Relaxed structures from a DFT study of anatase TiO2 with 2 Er for Ti and 1 O vacancy in 16 formula units; lowest arrangement found, stress-free

They can include metastable forms, forms that only their symmetry keeps from distorting, and reference structures, such as a clean host or a free molecule. Many lattices were held, and may come from another functional. Learned potentials proposed many of the starting structures, and made any amorphous part.

A crystal, started in the anatase structure (Er2Ti14O31), loosely relaxed in PBEsol with the lattice free:
{"group": "Pm", "cell": {"a": 7.552, "b": 7.613, "c": 9.985, "beta": 90.81}, "sites": [["Er", "1a", 0.7482, 0, 0.7518], ["Er", "1b", 0.2412, 0.5, 0.7515], ["O", "1a", 0.0383, 0, 0.8336], ["O", "1a", 0.2679, 0, 0.5296], ["O", "1a", 0.4517, 0, 0.8298], ["O", "1a", 0.4988, 0, 0.2097], ["O", "1a", 0.7466, 0, 0.9768], ["O", "1a", 0.7597, 0, 0.5262], ["O", "1a", 0.9936, 0, 0.2121], ["O", "1b", 0.0039, 0.5, 0.2106], ["O", "1b", 0.2429, 0.5, 0.9707], ["O", "1b", 0.2604, 0.5, 0.5222], ["O", "1b", 0.4899, 0.5, 0.2109], ["O", "1b", 0.5214, 0.5, 0.8117], ["O", "1b", 0.7464, 0.5, 0.0091], ["O", "1b", 0.7604, 0.5, 0.5311], ["O", "1b", 0.9621, 0.5, 0.8152], ["O", "2c", 0.0005, 0.2503, 0.4467], ["O", "2c", 0.0142, 0.244, 0.0508], ["O", "2c", 0.2233, 0.2373, 0.6816], ["O", "2c", 0.2478, 0.2432, 0.2896], ["O", "2c", 0.4809, 0.2446, 0.0485], ["O", "2c", 0.5019, 0.2518, 0.4465], ["O", "2c", 0.7321, 0.2597, 0.6837], ["O", "2c", 0.7475, 0.2526, 0.2866], ["Ti", "1a", 0.2454, 0, 0.725], ["Ti", "1a", 0.5148, 0, 0.0203], ["Ti", "1a", 0.9803, 0, 0.0205], ["Ti", "1b", 0.008, 0.5, 0.0106], ["Ti", "1b", 0.5146, 0.5, 0.0082], ["Ti", "1b", 0.7429, 0.5, 0.7288], ["Ti", "2c", 0.2513, 0.2539, 0.4886], ["Ti", "2c", 0.4939, 0.2551, 0.25], ["Ti", "2c", 0.7504, 0.2474, 0.4891], ["Ti", "2c", 0.996, 0.2536, 0.2514]]}

A crystal, started in the anatase structure (2 Er, 31 O and 14 Ti atoms), loosely relaxed in PBEsol with the lattice free:
47
Lattice="7.5095 -0.0011 0.1826 -0.0009 7.5568 0.0034 0.2259 0.0041 9.7945" pbc="T T T"
Ti 3.867 0.031 0.098
Ti 3.863 3.851 0.095
O 0.115 5.681 0.339
O 0.068 1.905 0.395
O 3.911 1.903 0.437
O 3.739 5.682 0.454
O 3.811 0.087 2.03
O 3.803 3.719 2.029
O 7.45 0.032 2.107
O 7.453 3.772 2.108
Ti 0.066 1.904 2.43
Ti 7.345 5.681 2.398
Ti 3.819 1.904 2.496
Er 3.414 5.681 2.713
O 1.927 1.899 2.936
O 5.692 1.905 3.028
O 1.278 5.682 3.271
O 5.744 5.681 3.385
O 3.802 1.903 4.517
O 7.544 1.902 4.591
O 3.538 5.68 4.901
Ti 1.942 1.899 4.995
Ti 5.682 1.903 4.994
Ti 5.244 5.682 5.168
O 5.704 0.008 5.474
O 1.762 0.117 5.54
O 1.767 3.683 5.538
O 5.709 3.8 5.475
Er 1.015 5.677 5.455
O 6.401 5.683 6.844
O 2.486 1.9 7.02
O 5.937 1.904 7.026
O 2.124 5.684 7.26
Ti 2.321 0.025 7.442
Ti 2.321 3.734 7.439
Ti 6.025 0.046 7.461
Ti 6.022 3.757 7.462
O 0.339 0.139 7.781
O 0.34 3.674 7.779
O 4.157 3.965 7.827
O 4.159 7.409 7.836
O 2.21 0.108 9.394
O 2.21 3.7 9.392
O 5.957 3.842 9.45
O 5.957 7.527 9.454
Ti 0.318 0.072 9.731
Ti 0.319 3.748 9.73

A crystal, started in the anatase structure (2 Er, 31 O and 14 Ti atoms), relaxed in PBEsol with the lattice free:
47
Lattice="7.5973 -0.0002 -0.0051 -0.0002 7.6053 -0.0017 -0.0062 -0.0026 9.8873" pbc="T T T"
Er 0.004 0.008 0.055
O 3.804 1.882 0.216
O 3.803 5.668 0.246
O 0.006 2.189 0.846
O 0.005 5.355 0.814
O 3.801 3.899 1.811
O 3.795 7.439 1.856
O 0.004 7.584 2.304
Ti 3.801 5.653 2.378
Er 3.804 1.883 2.454
Ti 0.003 5.812 2.675
Ti 0.005 1.741 2.8
O 1.885 5.584 2.924
O 5.718 5.587 2.919
O 1.762 2.209 3.095
O 5.847 2.211 3.09
O 3.804 5.626 4.435
O 0.003 5.591 4.555
O 0.004 1.696 4.716
O 3.805 1.776 4.683
Ti 1.959 5.657 4.957
Ti 5.655 5.658 4.956
Ti 1.953 1.866 5.052
Ti 5.675 1.868 5.051
O 1.923 7.52 5.326
O 5.669 7.521 5.324
O 1.917 3.758 5.401
O 5.69 3.758 5.4
O 1.893 5.638 6.928
O 5.703 5.639 6.926
O 1.889 1.856 6.98
O 5.706 1.856 6.979
Ti 1.826 7.535 7.348
Ti 5.63 7.536 7.347
Ti 1.92 3.765 7.368
Ti 5.668 3.766 7.368
O 3.797 3.765 7.749
O -0.001 7.526 7.696
O 3.796 7.497 7.665
O -0.001 3.747 7.812
O 1.886 3.773 9.348
O 5.709 3.773 9.346
O 1.976 7.588 9.272
O 5.614 7.585 9.278
Ti -0.001 3.751 9.728
Ti 3.794 7.475 9.739
Ti 3.797 3.694 9.77

A crystal, started in the anatase structure (2 Er, 31 O and 14 Ti atoms), relaxed in r2SCAN+rVV10 with the lattice free:
47
Lattice="7.6055 0 -0.0051 0 7.6056 -0.0001 -0.0062 -0.0005 9.8832" pbc="T T T"
Er 0.002 0.01 0.055
O 3.807 1.874 0.207
O 3.807 5.664 0.246
O 0.005 2.192 0.846
O 0.004 5.353 0.813
O 3.805 3.892 1.812
O 3.799 7.434 1.861
O 0.004 7.582 2.31
Ti 3.805 5.647 2.373
Er 3.808 1.876 2.453
Ti 0.003 5.808 2.676
Ti 0.005 1.743 2.801
O 1.885 5.573 2.922
O 5.726 5.577 2.917
O 1.762 2.208 3.091
O 5.855 2.21 3.086
O 3.807 5.628 4.436
O 0.003 5.6 4.558
O 0.004 1.708 4.719
O 3.809 1.789 4.687
Ti 1.963 5.659 4.955
Ti 5.659 5.66 4.953
Ti 1.956 1.872 5.052
Ti 5.679 1.874 5.051
O 1.927 7.525 5.321
O 5.674 7.525 5.32
O 1.918 3.762 5.4
O 5.697 3.762 5.399
O 1.898 5.643 6.929
O 5.704 5.644 6.927
O 1.893 1.86 6.981
O 5.711 1.859 6.98
Ti 1.836 7.537 7.346
Ti 5.647 7.539 7.346
Ti 1.922 3.769 7.368
Ti 5.674 3.77 7.368
O 3.801 3.77 7.745
O -0.002 7.537 7.686
O 3.801 7.512 7.665
O -0.002 3.755 7.806
O 1.889 3.772 9.346
O 5.714 3.773 9.344
O 1.974 7.57 9.274
O 5.622 7.568 9.278
Ti -0.001 3.754 9.726
Ti 3.798 7.486 9.73
Ti 3.8 3.703 9.768

A crystal, started in the anatase structure (Er2Ti14O31), relaxed in LDA with the lattice free:
{"group": "Pm", "cell": {"a": 7.538, "b": 7.531, "c": 9.81, "beta": 90.01}, "sites": [["Er", "1a", 0.0002, 0, 0.9938], ["Er", "1b", 0.2472, 0.5, 0.7513], ["O", "1a", 0.2221, 0, 0.523], ["O", "1a", 0.287, 0, 0.9145], ["O", "1a", 0.4927, 0, 0.2101], ["O", "1a", 0.7055, 0, 0.9184], ["O", "1a", 0.7351, 0, 0.5387], ["O", "1a", 0.9885, 0, 0.2214], ["O", "1a", 0.9972, 0, 0.7659], ["O", "1b", 0.2322, 0.5, 0.5261], ["O", "1b", 0.2468, 0.5, 0.978], ["O", "1b", 0.4951, 0.5, 0.2158], ["O", "1b", 0.5119, 0.5, 0.8163], ["O", "1b", 0.7403, 0.5, 0.5511], ["O", "1b", 0.7452, 0.5, 0.974], ["O", "1b", 0.9783, 0.5, 0.8119], ["O", "1b", 0.9861, 0.5, 0.224], ["O", "2c", 0.244, 0.2484, 0.2935], ["O", "2c", 0.2933, 0.2311, 0.6868], ["O", "2c", 0.4942, 0.2518, 0.4536], ["O", "2c", 0.4968, 0.2484, 0.0539], ["O", "2c", 0.7332, 0.2478, 0.7044], ["O", "2c", 0.7414, 0.2494, 0.2989], ["O", "2c", 0.9891, 0.2532, 0.4611], ["O", "2c", 0.9987, 0.2604, 0.0614], ["Ti", "1a", 0.2302, 0, 0.7176], ["Ti", "1a", 0.4938, 0, 0.0162], ["Ti", "1a", 0.7634, 0, 0.7295], ["Ti", "1b", 0.4895, 0.5, 0.0112], ["Ti", "1b", 0.7431, 0.5, 0.7594], ["Ti", "1b", 0.9876, 0.5, 0.0148], ["Ti", "2c", 0.2449, 0.2546, 0.4891], ["Ti", "2c", 0.4948, 0.2533, 0.2545], ["Ti", "2c", 0.7432, 0.2566, 0.4985], ["Ti", "2c", 0.9907, 0.2494, 0.2565]]}
